Relaxed structures from a DFT study of the reaction Si3H8(g) → SiH(SiH3)2* + H* (dissociative adsorption) at two bonded surface atoms (bare Si and bare Si) on otherwise H-covered Si(110)

They can include metastable forms and reference structures, such as a clean host or a free molecule. Learned potentials proposed many of the starting structures, and made any amorphous part.

A slab (H30Si63), relaxed in r2SCAN+rVV10 with the first 24 atoms held:
93
Lattice="11.5311 0 0 0 10.8716 0 0 0 27.5" pbc="T T F"
H 0 0.499 6
H 3.844 0.499 6
H 7.687 0.499 6
H 1.922 3.578 6
H 5.766 3.578 6
H 9.609 3.578 6
H 0 5.934 6
H 3.844 5.934 6
H 7.687 5.934 6
H 1.922 9.014 6
H 5.766 9.014 6
H 9.609 9.014 6
Si 0 1.359 7.217
Si 3.844 1.359 7.217
Si 7.687 1.359 7.217
Si 1.922 2.718 7.217
Si 5.766 2.718 7.217
Si 9.609 2.718 7.217
Si 0 6.795 7.217
Si 3.844 6.795 7.217
Si 7.687 6.795 7.217
Si 1.922 8.154 7.217
Si 5.766 8.154 7.217
Si 9.609 8.154 7.217
Si 0 -0.001 9.13
Si 3.843 0.003 9.134
Si 1.922 4.074 9.131
Si 5.765 4.08 9.129
Si 9.611 4.079 9.129
Si 0.004 5.436 9.132
Si 3.841 5.434 9.127
Si 7.689 5.435 9.13
Si 1.923 9.516 9.129
Si 5.762 9.515 9.129
Si 9.609 9.513 9.13
Si 7.686 10.869 9.127
Si 0.005 1.356 11.05
Si 7.687 1.358 11.046
Si 1.927 2.715 11.05
Si 5.756 2.705 11.042
Si 9.612 2.713 11.043
Si 3.839 6.803 11.036
Si 7.683 6.798 11.047
Si 9.611 8.15 11.047
Si 3.839 1.341 11.07
Si 0.006 6.797 11.052
Si 1.923 8.169 11.055
Si 5.761 8.158 11.051
Si 3.818 5.442 12.949
Si 7.69 10.846 12.95
Si 0.01 0.003 12.975
Si 3.863 0.052 13.042
Si 1.919 4.054 12.981
Si 5.752 4.107 12.953
Si 9.613 4.077 12.955
Si 0.009 5.43 12.966
Si 7.695 5.435 12.965
Si 1.948 9.534 12.977
Si 5.749 9.515 12.973
Si 9.625 9.508 12.966
Si 5.596 2.448 14.605
Si 7.675 1.369 14.849
Si 0.017 1.384 14.878
Si 2.001 2.654 14.866
Si 9.608 2.713 14.862
Si 0.006 6.799 14.875
Si 3.837 6.809 14.857
Si 7.692 6.804 14.871
Si 5.766 8.143 14.884
Si 9.616 8.142 14.877
Si 1.919 8.156 14.881
Si 3.784 1.118 15.165
H 5.602 3.675 15.955
H 3.822 5.9 16.048
H 7.623 0.508 16.07
H 11.519 0.503 16.087
H 1.954 3.55 16.069
H 9.594 3.59 16.073
H 0.008 5.931 16.093
H 7.704 5.915 16.078
H 1.918 9.003 16.111
H 5.771 9.003 16.107
H 9.608 9.015 16.092
H 7.488 3.485 17.419
Si 6.004 3.545 17.457
H 5.73 6.735 17.84
H 5.628 0.375 17.972
H 3.608 1.698 18.452
Si 5.087 1.653 18.482
Si 5.273 5.504 18.525
H 3.796 5.487 18.644
H 5.532 1.836 19.896
H 5.871 5.444 19.886

A slab (H30Si63), relaxed in r2SCAN+rVV10 with the first 24 atoms held:
93
Lattice="11.5311 0 0 0 10.8716 0 0 0 27.5" pbc="T T F"
H 0 0.499 6
H 3.844 0.499 6
H 7.687 0.499 6
H 1.922 3.578 6
H 5.766 3.578 6
H 9.609 3.578 6
H 0 5.934 6
H 3.844 5.934 6
H 7.687 5.934 6
H 1.922 9.014 6
H 5.766 9.014 6
H 9.609 9.014 6
Si 0 1.359 7.217
Si 3.844 1.359 7.217
Si 7.687 1.359 7.217
Si 1.922 2.718 7.217
Si 5.766 2.718 7.217
Si 9.609 2.718 7.217
Si 0 6.795 7.217
Si 3.844 6.795 7.217
Si 7.687 6.795 7.217
Si 1.922 8.154 7.217
Si 5.766 8.154 7.217
Si 9.609 8.154 7.217
Si 3.843 0.003 9.137
Si 1.923 4.075 9.127
Si 5.765 4.082 9.131
Si 9.612 4.08 9.129
Si 0.005 5.437 9.132
Si 3.841 5.436 9.129
Si 7.688 5.435 9.131
Si 1.923 9.515 9.131
Si 5.761 9.514 9.13
Si 9.609 9.513 9.13
Si 0 10.87 9.13
Si 7.685 10.868 9.123
Si 0.007 1.357 11.049
Si 7.688 1.361 11.035
Si 1.929 2.716 11.042
Si 5.755 2.707 11.046
Si 9.614 2.713 11.042
Si 3.837 6.802 11.042
Si 7.68 6.796 11.049
Si 9.611 8.146 11.044
Si 3.84 1.341 11.076
Si 0.006 6.796 11.053
Si 1.923 8.17 11.06
Si 5.759 8.157 11.051
Si 7.692 10.842 12.927
Si 0.01 0.006 12.976
Si 1.918 4.054 12.969
Si 5.747 4.104 12.967
Si 9.609 4.075 12.958
Si 0.006 5.427 12.968
Si 3.817 5.443 12.959
Si 7.693 5.432 12.969
Si 1.949 9.535 12.984
Si 5.75 9.517 12.97
Si 9.63 9.509 12.958
Si 3.865 0.056 13.054
Si 5.581 2.421 14.598
Si 7.666 1.355 14.826
Si 1.995 2.651 14.847
Si 0.006 1.387 14.88
Si 9.59 2.709 14.865
Si 0.009 6.798 14.875
Si 3.848 6.812 14.87
Si 7.7 6.81 14.868
Si 5.776 8.148 14.881
Si 9.623 8.147 14.87
Si 1.924 8.153 14.888
Si 3.773 1.112 15.195
H 7.62 0.457 16.018
H 1.929 3.576 16.024
H 11.519 0.507 16.09
H 5.613 3.616 16.055
H 9.55 3.583 16.079
H 0.003 5.931 16.094
H 3.858 5.922 16.075
H 7.721 5.931 16.078
H 1.913 9.001 16.117
H 5.783 9.006 16.105
H 9.614 9.021 16.085
Si 5.637 3.721 17.601
H 6.278 5.043 17.833
H 8.332 2.045 18.113
H 2.653 4.829 18.101
H 6.31 0.689 18.296
H 2.811 2.392 18.285
Si 3.488 3.685 18.532
Si 6.919 2.013 18.559
H 6.868 2.293 20.019
H 3.766 3.811 19.99

A slab (H30Si63), relaxed in r2SCAN+rVV10 with the first 24 atoms held:
93
Lattice="11.5311 0 0 0 10.8716 0 0 0 27.5" pbc="T T F"
H 0 0.499 6
H 3.844 0.499 6
H 7.687 0.499 6
H 1.922 3.578 6
H 5.766 3.578 6
H 9.609 3.578 6
H 0 5.934 6
H 3.844 5.934 6
H 7.687 5.934 6
H 1.922 9.014 6
H 5.766 9.014 6
H 9.609 9.014 6
Si 0 1.359 7.217
Si 3.844 1.359 7.217
Si 7.687 1.359 7.217
Si 1.922 2.718 7.217
Si 5.766 2.718 7.217
Si 9.609 2.718 7.217
Si 0 6.795 7.217
Si 3.844 6.795 7.217
Si 7.687 6.795 7.217
Si 1.922 8.154 7.217
Si 5.766 8.154 7.217
Si 9.609 8.154 7.217
Si 3.842 0.004 9.136
Si 1.922 4.072 9.131
Si 5.766 4.081 9.131
Si 9.612 4.08 9.127
Si 0.006 5.438 9.133
Si 3.84 5.434 9.125
Si 7.688 5.436 9.132
Si 1.923 9.516 9.13
Si 5.761 9.515 9.129
Si 9.609 9.512 9.13
Si 0 10.87 9.13
Si 7.685 10.867 9.124
Si 7.687 1.356 11.041
Si 5.756 2.704 11.045
Si 9.612 2.71 11.035
Si 3.837 6.803 11.032
Si 7.681 6.798 11.049
Si 9.612 8.147 11.046
Si 5.759 8.158 11.05
Si 3.84 1.341 11.075
Si 0.005 1.354 11.051
Si 1.926 2.713 11.05
Si 0.009 6.798 11.054
Si 1.926 8.174 11.061
Si 9.608 4.075 12.944
Si 3.815 5.44 12.939
Si 7.694 10.837 12.936
Si 0.009 0.005 12.981
Si 1.917 4.051 12.981
Si 5.747 4.104 12.963
Si 0.006 5.426 12.966
Si 7.691 5.432 12.967
Si 1.951 9.541 12.988
Si 5.749 9.514 12.972
Si 9.629 9.502 12.966
Si 3.872 0.063 13.057
Si 5.595 2.432 14.603
Si 7.669 1.352 14.834
Si 9.595 2.709 14.846
Si 3.837 6.805 14.843
Si 0.012 1.39 14.882
Si 1.999 2.657 14.871
Si 0.004 6.793 14.876
Si 7.689 6.799 14.875
Si 5.766 8.139 14.881
Si 9.615 8.138 14.88
Si 1.918 8.15 14.885
Si 3.783 1.122 15.201
H 7.616 0.483 16.049
H 9.563 3.611 16.038
H 3.827 5.877 16.017
H 11.507 0.51 16.092
H 1.941 3.561 16.068
H 5.833 3.701 16.058
H 0.005 5.925 16.094
H 7.694 5.914 16.087
H 1.919 8.989 16.121
H 5.766 8.997 16.104
H 9.608 9.012 16.093
Si 5.812 3.633 17.606
H 4.925 2.479 17.901
H 5.569 6.807 17.897
H 8.608 2.051 18.024
H 8.796 4.459 18.354
Si 7.933 3.267 18.532
Si 4.958 5.614 18.53
H 3.48 5.678 18.465
H 7.647 3.093 19.981
H 5.376 5.564 19.958
